Relaxed structures from a DFT study of 3-hexyne adsorbed on amorphous Al2O3 with 7.2 OH per nm²

They can include metastable forms and reference structures, such as a clean host or a free molecule. Learned potentials proposed many of the starting structures, and made any amorphous part.

A slab (Al72C6H38O122), relaxed in r2SCAN+rVV10 with the first 104 atoms held:
238
Lattice="14.9465 0 0 -0.4733 14.8365 0 0 0 36" pbc="T T F"
H 10.179 3.767 5
H 2.469 11.185 5
H 1.038 0.044 5.199
H 8.275 7.462 5.199
H 3.041 3.541 5.731
H 10.277 10.959 5.731
O 0.355 0.411 5.761
O 10.582 3.503 5.829
O 7.592 7.829 5.761
O 2.872 10.921 5.829
H 12.92 3.476 6.071
H 5.21 10.895 6.071
O 3.419 3.941 6.52
O 10.655 11.36 6.52
H 5.532 0.909 6.611
H 12.769 8.327 6.611
O 12.959 4.206 6.703
H 6.51 6.627 6.696
O 5.249 11.624 6.703
H 13.746 14.045 6.696
O 0.907 3.279 6.923
O 9.609 5.759 6.856
O 8.144 10.697 6.923
O 1.899 13.177 6.856
O 2.869 1.349 7.008
O 5.553 1.782 7.013
O 10.105 8.767 7.008
O 12.79 9.2 7.013
O 9.796 0.95 7.106
Al 0.861 1.464 7.097
Al 9.611 2.621 7.104
O 7.967 3.343 7.13
Al 11.228 4.802 7.081
O 2.086 8.368 7.106
Al 8.097 8.883 7.097
Al 1.901 10.039 7.104
O 0.257 10.761 7.13
Al 3.518 12.22 7.081
O 6.423 5.827 7.281
O 13.659 13.245 7.281
Al 8.091 5.105 7.485
Al 0.382 12.523 7.485
Al 4.02 2.601 7.626
O 11.853 6.381 7.639
Al 11.257 10.019 7.626
O 4.143 13.8 7.639
O 14.057 1.818 7.656
O 6.348 9.236 7.656
Al 2.06 4.405 7.78
Al 10.14 7.227 7.85
Al 9.296 11.824 7.78
Al 2.43 14.646 7.85
Al 14.329 3.701 7.858
Al 6.62 11.12 7.858
O 3.364 5.818 8.201
O 10.601 13.236 8.201
Al 6.812 2.434 8.336
O 10.482 3.667 8.326
Al 14.049 9.853 8.336
O 2.772 11.086 8.326
Al 10.332 0.011 8.432
O 1.192 0.202 8.424
Al 2.622 7.429 8.432
O 8.428 7.62 8.424
O 5.396 3.583 8.509
O 0.506 5.039 8.528
Al 5.085 5.312 8.5
O 12.633 11.001 8.509
O 7.743 12.458 8.528
Al 12.322 12.73 8.5
O 2.82 3.28 8.972
O 10.057 10.698 8.972
Al 12.64 7.015 9.114
Al 4.93 14.433 9.114
O 6.635 0.832 9.174
Al 13.199 1.683 9.16
O 8.344 5.219 9.245
O 13.872 8.251 9.174
Al 5.489 9.102 9.16
O 0.634 12.637 9.245
O 11.574 0.961 9.329
O 3.864 8.38 9.329
O 13.266 3.426 9.36
O 5.556 10.844 9.36
O 3.74 0.205 9.503
O 10.977 7.623 9.503
O 8.234 2.634 9.619
O 0.524 10.053 9.619
Al 7.493 6.851 9.739
O 1.411 7.275 9.674
Al -0.216 14.27 9.739
O 8.648 14.694 9.674
Al 9.451 3.925 9.782
Al 1.741 11.344 9.782
O 5.783 6.028 9.955
O 13.02 13.446 9.955
O 13.334 5.786 10.122
O 5.624 13.205 10.122
Al 0.323 5.853 10.183
Al 7.559 13.271 10.183
O 14.385 0.993 10.252
O 6.675 8.411 10.252
Al 7.978 1.094 10.604
Al 0.268 8.512 10.604
Al 2.665 3.552 10.643
Al 12.508 4.329 10.7
Al 9.865 10.906 10.668
Al 4.813 11.746 10.697
O 10.699 4.442 10.973
O 3.01 11.878 10.952
Al 2.946 0.409 11.087
Al 11.034 0.957 11.051
Al 10.101 7.82 11.058
Al 3.373 8.343 11.091
O 1.121 4.365 11.197
O 8.604 6.819 11.206
O 8.37 11.866 11.174
O 0.912 14.367 11.212
O 9.567 9.41 11.426
O 4.002 4.339 11.51
O 11.231 11.658 11.54
O 9.534 1.711 11.583
O 2.836 2.098 11.585
O 0.147 6.923 11.617
O 1.867 9.12 11.563
O 7.373 14.356 11.622
O 12.358 2.057 11.67
Al 5.193 5.753 11.691
O 4.699 9.451 11.689
Al 12.388 13.152 11.747
O 6.615 1.697 11.762
O 13.898 9.132 11.789
Al 13.948 1.242 11.887
Al 6.319 8.666 11.903
O 10.941 14.37 11.975
O 3.732 6.918 12.073
O 11.348 7.356 12.185
O 3.663 14.584 12.189
O 13.94 12.21 12.276
O 6.622 4.754 12.365
O 12.684 4.517 12.513
O 6.247 7.071 12.54
O 5.019 11.951 12.509
O 13.463 14.503 12.545
Al 7.82 6.261 12.72
Al 0.107 13.711 12.697
Al 5.431 0.763 12.78
Al 10.804 4.782 12.833
Al 12.64 8.298 12.81
Al 13.934 10.567 12.808
Al 7.989 11.27 12.821
Al 3.162 12.306 12.8
Al 6.633 3.089 12.851
Al 0.672 3.847 12.877
O 14.479 2.499 12.984
Al 3.664 3.418 13.043
O 6.851 9.931 12.977
Al 9.469 2.023 13.327
Al 0.324 6.905 13.32
Al 1.805 9.488 13.301
Al 11.072 11.186 13.287
O 1.439 12.614 13.337
Al 7.603 14.277 13.315
O 9.088 5.113 13.366
O 5.045 2.424 13.518
Al 12.57 2.78 13.48
O 12.351 9.98 13.535
Al 4.871 10.201 13.457
O 3.117 10.61 13.533
O 10.802 3.115 13.577
H 8.667 4.23 13.703
H 1.023 11.691 13.654
O 8.051 2.858 13.832
O 2.041 3.116 13.79
O 0.093 5.221 13.793
O 0.415 10.391 13.781
O 9.418 10.662 13.754
O 7.383 12.607 13.803
O 11.512 12.773 13.841
Al 10.825 14.39 13.828
O 9.553 0.292 13.894
O 3.93 5.072 13.924
Al 3.498 6.977 13.932
O 13.607 7.246 13.913
O 8.606 7.465 13.898
O 1.781 7.765 13.881
O 5.943 14.623 13.921
O 1.295 0.028 13.95
Al 13.153 5.458 14.059
Al 5.485 12.838 14.091
O 12.337 1.064 14.24
O 4.595 8.513 14.192
O 11.377 5.751 14.291
O 3.712 13.169 14.361
Al 8.86 9.112 14.502
Al 1.516 1.629 14.644
Al 9.923 6.597 14.849
Al 2.154 13.912 14.837
H 13.049 0.843 14.855
O 13.103 3.819 14.941
H 3.948 5.022 14.897
O 5.443 11.194 14.944
H 4.796 8.435 15.133
O 10.372 8.38 15.23
H 6.273 10.805 15.294
O 3.019 0.87 15.352
H 13.897 3.44 15.365
H 13.461 11.798 15.387
O 3.562 6.698 15.704
O 7.697 9.633 15.7
H 3.763 1.222 15.838
O 0.278 2.129 15.765
H 10.999 8.777 15.838
O 10.627 14.121 15.803
H 13.713 9.42 16.144
H 10.851 13.216 16.119
O 1.452 13.203 16.246
O 9.272 6.005 16.325
H 2.892 7.107 16.252
H 9.835 14.431 16.252
H 7.448 8.973 16.351
H 0.232 10.341 16.454
C 13.395 11.548 16.451
H 9.446 5.11 16.61
H 1.862 12.415 16.599
H 0.285 1.767 16.652
C 14.132 10.236 16.735
C 11.995 11.483 16.84
H 8.773 11.313 16.936
H 13.889 12.371 16.976
C 10.848 11.405 17.222
H 14.064 9.977 17.793
C 9.497 11.298 17.756
H 9.462 9.133 17.951
H 9.294 12.168 18.391
C 9.293 10.015 18.57
H 8.271 9.973 18.95
H 9.98 9.977 19.415

A slab (Al72C6H38O122), relaxed in r2SCAN+rVV10 with the first 104 atoms held:
238
Lattice="14.9465 0 0 -0.4733 14.8365 0 0 0 36" pbc="T T F"
H 10.179 3.767 5
H 2.469 11.185 5
H 1.038 0.044 5.199
H 8.275 7.462 5.199
H 3.041 3.541 5.731
H 10.277 10.959 5.731
O 0.355 0.411 5.761
O 10.582 3.503 5.829
O 7.592 7.829 5.761
O 2.872 10.921 5.829
H 12.92 3.476 6.071
H 5.21 10.895 6.071
O 3.419 3.941 6.52
O 10.655 11.36 6.52
H 5.532 0.909 6.611
H 12.769 8.327 6.611
O 12.959 4.206 6.703
H 6.51 6.627 6.696
O 5.249 11.624 6.703
H 13.746 14.045 6.696
O 0.907 3.279 6.923
O 9.609 5.759 6.856
O 8.144 10.697 6.923
O 1.899 13.177 6.856
O 2.869 1.349 7.008
O 5.553 1.782 7.013
O 10.105 8.767 7.008
O 12.79 9.2 7.013
O 9.796 0.95 7.106
Al 0.861 1.464 7.097
Al 9.611 2.621 7.104
O 7.967 3.343 7.13
Al 11.228 4.802 7.081
O 2.086 8.368 7.106
Al 8.097 8.883 7.097
Al 1.901 10.039 7.104
O 0.257 10.761 7.13
Al 3.518 12.22 7.081
O 6.423 5.827 7.281
O 13.659 13.245 7.281
Al 8.091 5.105 7.485
Al 0.382 12.523 7.485
Al 4.02 2.601 7.626
O 11.853 6.381 7.639
Al 11.257 10.019 7.626
O 4.143 13.8 7.639
O 14.057 1.818 7.656
O 6.348 9.236 7.656
Al 2.06 4.405 7.78
Al 10.14 7.227 7.85
Al 9.296 11.824 7.78
Al 2.43 14.646 7.85
Al 14.329 3.701 7.858
Al 6.62 11.12 7.858
O 3.364 5.818 8.201
O 10.601 13.236 8.201
Al 6.812 2.434 8.336
O 10.482 3.667 8.326
Al 14.049 9.853 8.336
O 2.772 11.086 8.326
Al 10.332 0.011 8.432
O 1.192 0.202 8.424
Al 2.622 7.429 8.432
O 8.428 7.62 8.424
O 5.396 3.583 8.509
O 0.506 5.039 8.528
Al 5.085 5.312 8.5
O 12.633 11.001 8.509
O 7.743 12.458 8.528
Al 12.322 12.73 8.5
O 2.82 3.28 8.972
O 10.057 10.698 8.972
Al 12.64 7.015 9.114
Al 4.93 14.433 9.114
O 6.635 0.832 9.174
Al 13.199 1.683 9.16
O 8.344 5.219 9.245
O 13.872 8.251 9.174
Al 5.489 9.102 9.16
O 0.634 12.637 9.245
O 11.574 0.961 9.329
O 3.864 8.38 9.329
O 13.266 3.426 9.36
O 5.556 10.844 9.36
O 3.74 0.205 9.503
O 10.977 7.623 9.503
O 8.234 2.634 9.619
O 0.524 10.053 9.619
Al 7.493 6.851 9.739
O 1.411 7.275 9.674
Al -0.216 14.27 9.739
O 8.648 14.694 9.674
Al 9.451 3.925 9.782
Al 1.741 11.344 9.782
O 5.783 6.028 9.955
O 13.02 13.446 9.955
O 13.334 5.786 10.122
O 5.624 13.205 10.122
Al 0.323 5.853 10.183
Al 7.559 13.271 10.183
O 14.385 0.993 10.252
O 6.675 8.411 10.252
Al 7.978 1.094 10.604
Al 0.268 8.512 10.604
Al 2.662 3.554 10.642
Al 9.895 10.972 10.641
Al 12.512 4.328 10.702
Al 4.802 11.746 10.701
O 10.707 4.465 10.953
O 2.996 11.883 10.953
Al 2.941 0.411 11.088
Al 11.049 0.922 11.082
Al 10.176 7.829 11.087
Al 3.342 8.34 11.084
O 1.125 4.375 11.194
O 8.62 6.933 11.209
O 8.361 11.795 11.192
O 0.91 14.352 11.211
O 4.003 4.339 11.501
O 11.238 11.758 11.495
O 9.55 1.702 11.57
O 2.82 2.1 11.577
O 0.15 6.918 11.621
O 1.842 9.12 11.569
O 10.058 9.518 11.577
O 7.383 14.339 11.621
O 12.363 2.046 11.664
Al 5.187 5.751 11.689
O 4.653 9.467 11.662
Al 12.421 13.168 11.69
O 6.639 1.696 11.771
O 13.875 9.111 11.765
Al 13.956 1.241 11.898
Al 6.246 8.661 11.898
O 3.726 6.923 12.065
O 10.959 14.341 12.062
O 11.378 7.189 12.179
O 3.669 14.609 12.18
O 6.646 4.771 12.326
O 13.887 12.188 12.317
O 12.705 4.535 12.514
O 6.233 7.07 12.532
O 4.992 11.955 12.512
O 13.467 14.486 12.534
Al 7.823 6.297 12.713
Al 0.11 13.709 12.71
Al 5.424 0.787 12.782
Al 6.649 3.112 12.834
Al 10.843 4.879 12.81
Al 12.659 8.205 12.781
Al 13.887 10.529 12.822
Al 3.13 12.289 12.809
Al 0.683 3.843 12.874
Al 7.922 11.263 12.874
O 14.49 2.508 12.964
Al 3.671 3.431 13.046
O 6.777 9.933 12.961
Al 10.912 10.847 13.039
Al 9.486 2.06 13.313
O 9.112 5.17 13.342
Al 0.344 6.877 13.325
Al 1.777 9.476 13.311
O 1.402 12.586 13.344
Al 7.577 14.299 13.326
O 5.062 2.453 13.5
Al 12.556 2.798 13.457
O 10.798 3.184 13.534
O 12.303 9.873 13.491
Al 4.849 10.216 13.461
O 3.09 10.598 13.534
H 8.696 4.262 13.655
H 0.98 11.673 13.657
O 8.079 2.93 13.803
O 2.056 3.121 13.789
O 0.112 5.203 13.812
O 0.37 10.353 13.793
O 9.299 10.55 13.787
O 7.347 12.624 13.807
O 1.325 0.046 13.926
O 9.501 0.335 13.882
O 3.96 5.082 13.909
Al 3.507 6.982 13.936
O 13.63 7.219 13.908
O 8.569 7.473 13.917
O 1.791 7.754 13.881
O 11.23 12.508 13.891
Al 10.743 14.399 13.931
O 5.916 14.637 13.92
Al 13.168 5.439 14.106
Al 5.455 12.858 14.095
O 12.307 1.101 14.173
O 4.604 8.521 14.174
O 11.394 5.762 14.344
O 3.678 13.175 14.345
Al 1.528 1.64 14.653
Al 8.783 9.063 14.659
O 13.112 3.787 14.943
H 4.004 5.027 14.88
Al 9.88 6.549 14.869
O 5.405 11.215 14.943
H 11.324 12.441 14.857
Al 2.149 13.931 14.863
H 12.642 0.988 15.071
H 4.974 8.391 15.056
H 13.916 3.4 15.347
H 6.209 10.825 15.346
O 3.025 0.875 15.371
O 10.271 8.308 15.371
O 3.594 6.666 15.692
O 10.831 14.086 15.691
O 0.333 2.184 15.791
O 7.568 9.616 15.775
H 13.471 11.084 15.767
H 3.621 1.169 16.059
H 10.856 8.603 16.092
O 9.224 5.871 16.308
H 13.544 6.791 16.346
H 3.062 7.184 16.294
O 1.448 13.267 16.283
H 10.265 14.586 16.278
H 9.19 4.923 16.425
H 13.074 12.691 16.424
H 1.594 12.35 16.51
H 0.191 1.67 16.587
H 7.472 9.156 16.611
H 11.052 11.263 16.599
C 13.195 11.635 16.667
C 11.9 11.079 17.271
H 13.426 5.363 17.412
C 13.444 6.453 17.381
H 14.02 11.542 17.373
H 11.28 6.547 17.552
C 11.975 9.654 17.561
C 12.057 8.47 17.789
H 14.328 6.805 17.914
C 12.161 7.032 17.99
H 11.656 11.623 18.188
H 12.124 6.81 19.061

A slab (Al72C6H38O122), relaxed in r2SCAN+rVV10 with the first 104 atoms held:
238
Lattice="14.9465 0 0 -0.4733 14.8365 0 0 0 36" pbc="T T F"
H 10.179 3.767 5
H 2.469 11.185 5
H 1.038 0.044 5.199
H 8.275 7.462 5.199
H 3.041 3.541 5.731
H 10.277 10.959 5.731
O 0.355 0.411 5.761
O 10.582 3.503 5.829
O 7.592 7.829 5.761
O 2.872 10.921 5.829
H 12.92 3.476 6.071
H 5.21 10.895 6.071
O 3.419 3.941 6.52
O 10.655 11.36 6.52
H 5.532 0.909 6.611
H 12.769 8.327 6.611
O 12.959 4.206 6.703
H 6.51 6.627 6.696
O 5.249 11.624 6.703
H 13.746 14.045 6.696
O 0.907 3.279 6.923
O 9.609 5.759 6.856
O 8.144 10.697 6.923
O 1.899 13.177 6.856
O 2.869 1.349 7.008
O 5.553 1.782 7.013
O 10.105 8.767 7.008
O 12.79 9.2 7.013
O 9.796 0.95 7.106
Al 0.861 1.464 7.097
Al 9.611 2.621 7.104
O 7.967 3.343 7.13
Al 11.228 4.802 7.081
O 2.086 8.368 7.106
Al 8.097 8.883 7.097
Al 1.901 10.039 7.104
O 0.257 10.761 7.13
Al 3.518 12.22 7.081
O 6.423 5.827 7.281
O 13.659 13.245 7.281
Al 8.091 5.105 7.485
Al 0.382 12.523 7.485
Al 4.02 2.601 7.626
O 11.853 6.381 7.639
Al 11.257 10.019 7.626
O 4.143 13.8 7.639
O 14.057 1.818 7.656
O 6.348 9.236 7.656
Al 2.06 4.405 7.78
Al 10.14 7.227 7.85
Al 9.296 11.824 7.78
Al 2.43 14.646 7.85
Al 14.329 3.701 7.858
Al 6.62 11.12 7.858
O 3.364 5.818 8.201
O 10.601 13.236 8.201
Al 6.812 2.434 8.336
O 10.482 3.667 8.326
Al 14.049 9.853 8.336
O 2.772 11.086 8.326
Al 10.332 0.011 8.432
O 1.192 0.202 8.424
Al 2.622 7.429 8.432
O 8.428 7.62 8.424
O 5.396 3.583 8.509
O 0.506 5.039 8.528
Al 5.085 5.312 8.5
O 12.633 11.001 8.509
O 7.743 12.458 8.528
Al 12.322 12.73 8.5
O 2.82 3.28 8.972
O 10.057 10.698 8.972
Al 12.64 7.015 9.114
Al 4.93 14.433 9.114
O 6.635 0.832 9.174
Al 13.199 1.683 9.16
O 8.344 5.219 9.245
O 13.872 8.251 9.174
Al 5.489 9.102 9.16
O 0.634 12.637 9.245
O 11.574 0.961 9.329
O 3.864 8.38 9.329
O 13.266 3.426 9.36
O 5.556 10.844 9.36
O 3.74 0.205 9.503
O 10.977 7.623 9.503
O 8.234 2.634 9.619
O 0.524 10.053 9.619
Al 7.493 6.851 9.739
O 1.411 7.275 9.674
Al -0.216 14.27 9.739
O 8.648 14.694 9.674
Al 9.451 3.925 9.782
Al 1.741 11.344 9.782
O 5.783 6.028 9.955
O 13.02 13.446 9.955
O 13.334 5.786 10.122
O 5.624 13.205 10.122
Al 0.323 5.853 10.183
Al 7.559 13.271 10.183
O 14.385 0.993 10.252
O 6.675 8.411 10.252
Al 7.978 1.094 10.604
Al 0.268 8.512 10.604
Al 2.659 3.552 10.642
Al 9.899 10.965 10.646
Al 12.51 4.328 10.701
Al 4.803 11.746 10.699
O 10.708 4.463 10.951
O 2.998 11.883 10.953
Al 2.94 0.411 11.087
Al 11.051 0.919 11.086
Al 10.172 7.825 11.086
Al 3.344 8.34 11.084
O 1.123 4.377 11.19
O 8.617 6.93 11.209
O 8.361 11.797 11.186
O 0.91 14.352 11.211
O 3.998 4.341 11.501
O 11.235 11.758 11.513
O 9.551 1.701 11.569
O 2.817 2.098 11.575
O 0.148 6.921 11.622
O 1.843 9.12 11.567
O 10.042 9.51 11.574
O 7.383 14.339 11.622
O 12.363 2.047 11.664
Al 5.186 5.75 11.69
O 4.657 9.467 11.664
Al 12.422 13.171 11.692
O 6.631 1.693 11.765
O 13.875 9.114 11.758
Al 13.955 1.243 11.898
Al 6.249 8.658 11.899
O 3.726 6.924 12.067
O 10.963 14.339 12.074
O 11.382 7.187 12.171
O 3.665 14.604 12.182
O 6.639 4.766 12.325
O 13.888 12.191 12.316
O 12.701 4.536 12.513
O 6.235 7.067 12.534
O 4.996 11.953 12.51
O 13.472 14.489 12.534
Al 7.823 6.286 12.712
Al 0.112 13.711 12.711
Al 5.421 0.786 12.781
Al 6.648 3.107 12.832
Al 10.835 4.874 12.811
Al 12.659 8.206 12.768
Al 13.887 10.531 12.815
Al 3.134 12.293 12.807
Al 0.681 3.85 12.87
Al 7.921 11.269 12.863
O 14.491 2.511 12.965
Al 3.673 3.436 13.046
O 6.788 9.928 12.961
Al 10.919 10.868 13.068
Al 9.485 2.058 13.313
O 9.107 5.152 13.316
Al 0.345 6.882 13.325
Al 1.777 9.479 13.309
O 1.405 12.588 13.341
Al 7.582 14.303 13.327
O 5.059 2.451 13.497
Al 12.558 2.8 13.462
O 10.8 3.179 13.538
O 12.306 9.871 13.484
Al 4.849 10.216 13.459
O 3.09 10.6 13.533
H 8.694 4.258 13.648
H 0.99 11.684 13.66
O 8.071 2.912 13.802
O 2.054 3.133 13.782
O 0.108 5.209 13.806
O 0.365 10.344 13.79
O 9.295 10.563 13.782
O 7.35 12.626 13.806
O 1.328 0.045 13.933
O 9.506 0.335 13.88
O 3.97 5.085 13.909
Al 3.51 6.984 13.939
O 13.628 7.226 13.913
O 8.573 7.457 13.92
O 1.792 7.758 13.883
O 11.248 12.512 13.927
O 5.918 14.638 13.918
Al 10.75 14.4 13.951
Al 13.163 5.446 14.092
Al 5.461 12.858 14.092
O 12.323 1.105 14.178
O 4.608 8.523 14.175
O 11.388 5.768 14.342
O 3.686 13.175 14.344
Al 1.529 1.649 14.642
Al 8.759 9.064 14.624
O 13.113 3.803 14.943
H 4.025 5.028 14.879
Al 9.893 6.569 14.892
O 5.405 11.216 14.94
H 11.377 12.418 14.888
Al 2.171 13.955 14.86
H 12.724 0.971 15.046
H 5.005 8.387 15.044
O 3.05 0.906 15.333
H 6.207 10.815 15.34
H 13.915 3.417 15.351
O 10.254 8.343 15.363
O 3.596 6.665 15.692
H 13.802 9.154 15.663
O 7.53 9.597 15.741
O 10.812 14.105 15.708
O 0.334 2.184 15.783
H 3.661 1.215 16.001
H 10.879 8.78 15.965
O 9.183 5.876 16.29
H 3.091 7.199 16.302
O 1.492 13.301 16.294
H 10.356 14.719 16.284
H 9.342 4.962 16.52
H -0.137 11.302 16.51
H 9.437 11.324 16.471
H 0.21 1.685 16.592
H 7.45 9.139 16.579
H 1.796 12.458 16.627
C 13.686 9.458 16.706
H 0.847 9.891 16.916
C 12.387 10.087 16.885
C -0.109 10.387 17.099
C 11.337 10.66 17.07
H 13.721 8.539 17.302
C 10.058 11.286 17.372
H 10.238 12.331 17.64
H 9.169 9.503 18.238
H -0.168 10.658 18.154
C 9.308 10.556 18.489
H 8.328 11.01 18.645
H 9.866 10.601 19.425

A slab (Al72C6H38O122), relaxed in r2SCAN+rVV10 with the first 104 atoms held:
238
Lattice="14.9465 0 0 -0.4733 14.8365 0 0 0 36" pbc="T T F"
H 10.179 3.767 5
H 2.469 11.185 5
H 1.038 0.044 5.199
H 8.275 7.462 5.199
H 3.041 3.541 5.731
H 10.277 10.959 5.731
O 0.355 0.411 5.761
O 10.582 3.503 5.829
O 7.592 7.829 5.761
O 2.872 10.921 5.829
H 12.92 3.476 6.071
H 5.21 10.895 6.071
O 3.419 3.941 6.52
O 10.655 11.36 6.52
H 5.532 0.909 6.611
H 12.769 8.327 6.611
O 12.959 4.206 6.703
H 6.51 6.627 6.696
O 5.249 11.624 6.703
H 13.746 14.045 6.696
O 0.907 3.279 6.923
O 9.609 5.759 6.856
O 8.144 10.697 6.923
O 1.899 13.177 6.856
O 2.869 1.349 7.008
O 5.553 1.782 7.013
O 10.105 8.767 7.008
O 12.79 9.2 7.013
O 9.796 0.95 7.106
Al 0.861 1.464 7.097
Al 9.611 2.621 7.104
O 7.967 3.343 7.13
Al 11.228 4.802 7.081
O 2.086 8.368 7.106
Al 8.097 8.883 7.097
Al 1.901 10.039 7.104
O 0.257 10.761 7.13
Al 3.518 12.22 7.081
O 6.423 5.827 7.281
O 13.659 13.245 7.281
Al 8.091 5.105 7.485
Al 0.382 12.523 7.485
Al 4.02 2.601 7.626
O 11.853 6.381 7.639
Al 11.257 10.019 7.626
O 4.143 13.8 7.639
O 14.057 1.818 7.656
O 6.348 9.236 7.656
Al 2.06 4.405 7.78
Al 10.14 7.227 7.85
Al 9.296 11.824 7.78
Al 2.43 14.646 7.85
Al 14.329 3.701 7.858
Al 6.62 11.12 7.858
O 3.364 5.818 8.201
O 10.601 13.236 8.201
Al 6.812 2.434 8.336
O 10.482 3.667 8.326
Al 14.049 9.853 8.336
O 2.772 11.086 8.326
Al 10.332 0.011 8.432
O 1.192 0.202 8.424
Al 2.622 7.429 8.432
O 8.428 7.62 8.424
O 5.396 3.583 8.509
O 0.506 5.039 8.528
Al 5.085 5.312 8.5
O 12.633 11.001 8.509
O 7.743 12.458 8.528
Al 12.322 12.73 8.5
O 2.82 3.28 8.972
O 10.057 10.698 8.972
Al 12.64 7.015 9.114
Al 4.93 14.433 9.114
O 6.635 0.832 9.174
Al 13.199 1.683 9.16
O 8.344 5.219 9.245
O 13.872 8.251 9.174
Al 5.489 9.102 9.16
O 0.634 12.637 9.245
O 11.574 0.961 9.329
O 3.864 8.38 9.329
O 13.266 3.426 9.36
O 5.556 10.844 9.36
O 3.74 0.205 9.503
O 10.977 7.623 9.503
O 8.234 2.634 9.619
O 0.524 10.053 9.619
Al 7.493 6.851 9.739
O 1.411 7.275 9.674
Al -0.216 14.27 9.739
O 8.648 14.694 9.674
Al 9.451 3.925 9.782
Al 1.741 11.344 9.782
O 5.783 6.028 9.955
O 13.02 13.446 9.955
O 13.334 5.786 10.122
O 5.624 13.205 10.122
Al 0.323 5.853 10.183
Al 7.559 13.271 10.183
O 14.385 0.993 10.252
O 6.675 8.411 10.252
Al 7.978 1.094 10.604
Al 0.268 8.512 10.604
Al 2.659 3.553 10.643
Al 9.902 10.963 10.645
Al 12.514 4.327 10.697
Al 4.802 11.746 10.701
O 10.715 4.479 10.935
O 2.996 11.883 10.953
Al 2.939 0.411 11.088
Al 11.049 0.924 11.083
Al 10.173 7.818 11.087
Al 3.34 8.342 11.084
O 1.124 4.379 11.193
O 8.613 6.939 11.211
O 8.365 11.787 11.193
O 0.908 14.35 11.212
O 3.998 4.341 11.502
O 11.238 11.756 11.508
O 9.553 1.705 11.57
O 2.815 2.099 11.575
O 0.146 6.922 11.623
O 1.838 9.119 11.57
O 10.074 9.506 11.574
O 7.384 14.338 11.621
O 12.366 2.053 11.653
Al 5.18 5.754 11.688
O 4.652 9.469 11.662
Al 12.421 13.171 11.689
O 6.632 1.694 11.764
O 13.857 9.106 11.765
Al 13.957 1.243 11.897
Al 6.244 8.663 11.897
O 3.722 6.925 12.066
O 10.966 14.343 12.064
O 11.359 7.15 12.196
O 3.668 14.608 12.179
O 6.635 4.774 12.321
O 13.874 12.186 12.331
O 12.708 4.557 12.508
O 6.227 7.073 12.532
O 4.992 11.954 12.512
O 13.47 14.49 12.534
Al 7.813 6.291 12.708
Al 0.11 13.712 12.715
Al 5.422 0.789 12.782
Al 6.649 3.113 12.823
Al 10.847 4.921 12.781
Al 12.645 8.194 12.778
Al 13.876 10.522 12.831
Al 3.129 12.293 12.808
Al 0.684 3.847 12.874
Al 7.92 11.264 12.875
O 14.483 2.52 12.955
Al 3.672 3.436 13.048
O 6.78 9.928 12.966
Al 10.908 10.855 13.055
Al 9.497 2.075 13.318
O 9.116 5.171 13.294
Al 0.339 6.882 13.327
Al 1.775 9.477 13.313
O 1.398 12.584 13.341
Al 7.58 14.305 13.327
Al 12.553 2.807 13.438
O 5.063 2.456 13.497
O 10.805 3.213 13.498
O 12.289 9.859 13.504
Al 4.846 10.219 13.462
O 3.087 10.6 13.533
H 8.702 4.262 13.627
H 0.979 11.677 13.655
O 8.083 2.944 13.776
O 2.055 3.125 13.788
O 0.11 5.207 13.812
O 0.363 10.342 13.793
O 9.292 10.529 13.784
O 7.349 12.627 13.805
O 1.335 0.05 13.926
O 9.5 0.346 13.877
O 3.962 5.086 13.91
Al 3.507 6.984 13.938
O 13.616 7.215 13.915
O 8.547 7.452 13.943
O 1.788 7.754 13.884
O 11.186 12.503 13.918
Al 10.738 14.41 13.935
O 5.916 14.639 13.918
Al 13.168 5.438 14.098
Al 5.456 12.861 14.095
O 12.294 1.12 14.164
O 4.6 8.524 14.176
O 3.679 13.178 14.342
O 11.379 5.736 14.387
Al 1.532 1.645 14.657
Al 8.749 9.054 14.654
O 13.105 3.793 14.936
H 4.012 5.033 14.882
Al 9.822 6.477 14.91
O 5.402 11.219 14.941
H 11.227 12.458 14.89
Al 2.159 13.943 14.869
H 12.573 1.031 15.085
H 4.953 8.401 15.066
H 6.205 10.826 15.346
O 3.035 0.888 15.37
H 13.9 3.396 15.351
O 10.221 8.276 15.416
H 10.855 4.113 15.732
O 3.607 6.673 15.696
O 10.831 14.108 15.691
O 0.332 2.199 15.784
O 7.543 9.621 15.77
H 10.869 8.599 16.042
H 3.613 1.176 16.077
H 7.183 6.781 16.12
H 3.062 7.173 16.301
O 1.464 13.289 16.293
H 10.311 14.642 16.291
O 10.378 3.621 16.42
C 8.93 5.542 16.372
H 7.019 2.72 16.481
H 1.604 12.377 16.541
H 0.146 1.667 16.559
H 8.451 1.71 16.582
H 7.458 9.201 16.628
C 9.278 4.323 16.837
C 7.666 6.196 16.913
C 7.775 2.334 17.168
H 6.915 5.454 17.203
C 8.539 3.481 17.837
H 7.285 1.705 17.913
H 8.697 7.864 17.858
C 7.932 7.12 18.104
H 7.854 4.095 18.421
H 7.026 7.641 18.43
H 9.274 3.067 18.534
H 8.317 6.553 18.955
